Relaxed surfaces of CaHCl (P4/nmm)

Miller indices refer to the conventional cell with roughly a = 3.8 Å, c = 6.9 Å. A slab's termination, or an adsorbate's site, needn't be the most stable one. Unless it was free, the lattice is the bulk crystal's, which may come from another functional.

A (001) slab (4 Ca, 4 Cl and 4 H atoms), relaxed in r2SCAN:
12
Lattice="3.8058 0 0 0 3.8058 0 0 0 26.7313" pbc="T T F"
Cl 2.854 2.854 7.451
Ca 0.951 0.951 8.607
H 2.854 0.951 9.917
H 0.951 2.854 9.917
Ca 2.854 2.854 11.234
Cl 0.951 0.951 12.307
Cl 2.854 2.854 14.424
Ca 0.951 0.951 15.497
H 2.854 0.951 16.814
H 0.951 2.854 16.814
Ca 2.854 2.854 18.124
Cl 0.951 0.951 19.28

A (111) slab (10 Ca, 10 Cl and 10 H atoms), relaxed in r2SCAN:
30
Lattice="5.3822 0 0 2.6911 7.4207 0 0 0 26.5999" pbc="T T F"
Cl 2.691 1.804 7.624
Ca 5.382 0.967 7.9
H 3.91 6.6 8.332
H 6.854 6.6 8.332
Cl 5.382 3.735 8.622
Ca 2.691 4.819 9.036
Ca 5.382 7.152 9.952
Cl 5.382 0.833 10.565
H 4.03 5.48 10.781
H 6.734 5.48 10.781
Cl 2.691 2.773 11.115
Ca 5.382 3.759 11.549
Ca 2.691 6.211 12.553
Cl 5.382 7.205 12.871
H 4.035 4.493 13.3
H 6.729 4.493 13.3
Cl 5.382 1.781 13.729
Ca 2.691 2.775 14.047
Ca 5.382 5.227 15.051
Cl 2.691 6.213 15.485
H 1.352 3.506 15.819
H 4.03 3.506 15.819
Cl 2.691 0.732 16.035
Ca 5.382 1.834 16.648
Ca 2.691 4.167 17.564
Cl 5.382 5.251 17.978
H 1.472 2.386 18.268
H 3.91 2.386 18.268
Ca 2.691 0.598 18.7
Cl 2.691 7.182 18.976

A (100) slab (8 Ca, 8 Cl and 8 H atoms), relaxed in r2SCAN:
24
Lattice="3.8058 0 0 0 6.9156 0 0 0 28.3403" pbc="T T F"
H 0.951 0.616 7.274
Cl 2.854 4.45 7.436
Ca 2.854 1.667 7.733
Ca 0.951 5.619 9.223
H 2.854 0.069 9.317
Cl 0.951 2.502 9.605
H 0.951 0.011 11.27
Cl 2.854 4.634 11.275
Ca 2.854 1.269 11.375
Cl 0.951 2.414 13.225
Ca 0.951 5.582 13.183
H 2.854 0.001 13.251
Cl 2.854 4.502 15.115
H 0.951 6.914 15.09
Ca 2.854 1.334 15.157
Ca 0.951 5.647 16.965
Cl 0.951 2.281 17.065
H 2.854 6.904 17.071
Cl 2.854 4.413 18.735
H 0.951 6.846 19.024
Ca 2.854 1.297 19.117
Ca 0.951 5.249 20.607
Cl 0.951 2.466 20.904
H 2.854 6.3 21.066

A (101) slab (10 Ca, 10 Cl and 10 H atoms), relaxed in r2SCAN:
30
Lattice="3.8058 0 0 0 7.8936 0 0 0 31.0461" pbc="T T F"
Cl 2.854 0.809 7.585
H 2.854 5.476 7.941
Ca 0.951 6.823 8.545
Ca 2.854 3.451 9.091
H 0.951 4.582 9.561
Cl 0.951 1.655 10.287
Cl 2.854 6.716 10.777
H 2.854 3.759 11.358
Ca 0.951 4.92 11.964
Ca 2.854 1.699 12.416
H 0.951 2.866 13.048
Cl 0.951 7.716 13.513
Cl 2.854 4.958 14.171
H 2.854 1.933 14.708
Ca 0.951 3.106 15.339
Ca 2.854 7.73 15.708
H 0.951 1.009 16.339
Cl 0.951 5.878 16.875
Cl 2.854 3.121 17.533
H 2.854 0.076 17.998
Ca 0.951 1.243 18.63
Ca 2.854 5.917 19.082
H 0.951 7.078 19.688
Cl 0.951 4.12 20.269
Cl 2.854 1.288 20.759
H 2.854 6.255 21.485
Ca 0.951 7.385 21.956
Ca 2.854 4.014 22.501
H 0.951 5.36 23.105
Cl 0.951 2.134 23.461

A (212) slab (14 Ca, 14 Cl and 14 H atoms), relaxed in r2SCAN:
42
Lattice="7.8936 0 0 -1.8349 8.3098 0 0 0 25.5366" pbc="T T F"
Cl 4.049 0.746 7.569
H 7.036 2.506 7.611
Ca -0.841 4.592 8.034
H 4.934 4.677 8.518
Cl -1.121 7.204 8.707
Ca 3.602 2.983 8.917
Cl 1.712 5.039 8.875
Ca 6.683 0.938 9.13
H 3.805 7.369 9.512
Ca 1.75 7.789 10.123
H 4.742 1.549 10.222
Cl 1.656 1.694 10.432
Cl 6.82 3.661 10.537
Ca 4.932 5.904 10.666
H 3.778 3.914 10.933
H 2.841 6.277 11.596
Ca 1.692 4.302 11.834
Cl 6.827 0.205 11.92
Cl -0.152 6.503 12.018
Ca 4.952 2.402 12.309
H 3.781 0.406 12.367
Ca 1.661 0.801 13.228
H 2.831 2.798 13.17
Cl 4.93 5.01 13.519
Cl -0.215 2.998 13.616
Ca 3.086 7.211 13.702
H 1.937 5.236 13.94
H 1 7.599 14.604
Ca -0.154 5.609 14.871
Cl 5.851 7.852 14.999
Cl 4.956 1.51 15.105
H 1.871 1.654 15.314
Ca 3.028 3.724 15.414
H 0.973 4.144 16.024
Ca -0.07 2.265 16.407
Ca 3.011 0.22 16.62
Cl 3.065 6.474 16.661
Cl 5.899 4.309 16.83
H -0.157 6.836 17.018
Ca 5.619 6.921 17.503
H 7.47 0.697 17.925
Cl 2.564 2.457 17.967

A (113) slab (12 Ca, 12 Cl and 12 H atoms), relaxed in r2SCAN:
36
Lattice="5.3822 0 0 2.6911 10.6303 0 0 0 25.665" pbc="T T F"
Cl 5.382 1.796 7.641
Ca 2.691 2.665 8.474
H 1.477 4.534 8.546
H 3.906 4.534 8.546
Ca 2.691 6.309 8.881
Cl 5.382 7.059 9.174
Cl 5.382 10.568 9.263
Ca 5.382 0.7 10.17
Ca 5.382 4.359 10.247
H 1.361 2.514 10.328
H 4.021 2.514 10.328
Cl 2.691 8.516 10.805
Cl 2.691 5.07 11.256
Ca 5.382 9.184 11.749
H 1.358 0.421 12.038
H 4.024 0.421 12.038
Ca 2.691 2.314 12.183
Cl 5.382 6.447 12.665
Cl 5.382 2.962 13
Ca 2.691 7.095 13.482
H 4.024 8.988 13.627
H 6.741 8.988 13.627
Ca 5.382 0.225 13.916
Cl 2.691 4.34 14.409
Cl 2.691 0.893 14.86
H 4.021 6.895 15.337
H 6.744 6.895 15.337
Ca 5.382 5.05 15.418
Ca 5.382 8.71 15.495
Cl 2.691 9.471 16.402
Cl 5.382 2.35 16.491
Ca 2.691 3.1 16.784
H 1.477 4.876 17.119
H 3.906 4.876 17.119
Ca 2.691 6.745 17.191
Cl 5.382 7.614 18.024
